Relaxed point defects in MgRu2O6 (P42/mnm)

Each is one defect in a periodic cell, named by the atoms that it adds and removes. Nearby atoms may have rearranged, and its site needn't be the most stable one. Unless it was free, the lattice is the bulk crystal's, which may come from another functional.

One interstitial N atom (Mg8NO48Ru16, net moment 1 μB), relaxed in r2SCAN with the lattice free:
73
Lattice="9.2305 0.0287 -0.0087 -4.6097 4.5922 9.1024 -18.4785 -0.0748 18.2221" pbc="T T T"
Ru 0.001 0.006 3.024
O 1.329 1.334 3.048
O 5.983 1.386 2.953
O -0.868 0.82 4.569
O 3.764 0.829 4.56
Mg -2.319 2.285 4.563
Mg 2.268 2.273 4.604
Ru -4.627 -0.018 6.114
O -3.24 1.359 6.173
O 1.373 1.377 6.17
O -5.542 0.907 7.522
O -0.896 0.979 7.493
Ru 2.326 2.331 7.549
O -3.681 3.69 7.514
O 0.931 3.693 7.514
Ru -2.304 2.307 7.555
Mg 0.186 0.19 9.095
O -3.145 1.434 9.109
O 1.525 1.529 9.102
O -1.477 3.127 9.115
O -6.054 3.153 9.113
Mg -0.013 4.603 9.113
O -5.554 0.903 10.705
O -0.928 0.909 10.704
Ru -6.894 2.312 10.668
Ru -2.331 2.281 10.669
O -3.678 3.678 10.708
O 0.927 3.681 10.697
O -7.858 1.348 12.045
Ru -9.234 -0.028 12.134
O -3.257 1.349 12.064
O -5.994 3.213 12.056
O -1.38 3.19 12.077
Ru -0.007 4.572 12.114
Mg -6.928 2.279 13.599
O -10.097 0.793 13.676
O -5.468 0.818 13.678
Mg -11.56 2.249 13.674
O -8.389 3.738 13.678
O -3.795 3.729 13.672
O -7.894 1.313 15.108
O -6.034 3.173 15.163
Ru -4.633 4.573 15.207
O -12.486 1.328 15.284
O -10.607 3.178 15.253
Ru -7.037 2.169 16.519
O -14.835 0.836 16.619
O -10.155 0.887 16.625
O -8.342 3.602 16.61
O -12.865 3.672 16.604
Ru -11.538 2.264 16.666
O -5.846 3.36 17.588
Mg -18.436 -0.027 18.239
O -12.411 1.423 18.22
O -7.695 1.512 18.2
O -10.718 3.091 18.226
Mg -9.241 4.555 18.224
N -15.185 3.224 18.808
O -10.167 0.89 19.819
Ru -11.563 2.237 19.78
O -12.936 3.64 19.815
O -14.808 0.822 19.868
Ru -16.136 2.273 19.918
O -8.355 3.63 19.859
O -10.654 3.188 21.188
Ru -9.273 4.561 21.225
O -15.242 3.166 21.355
O -17.654 3.694 22.782
O -13.023 3.702 22.778
Ru -18.472 4.534 24.327
Ru -13.885 4.523 24.314
O -19.869 3.164 24.364
O -15.245 3.164 24.368
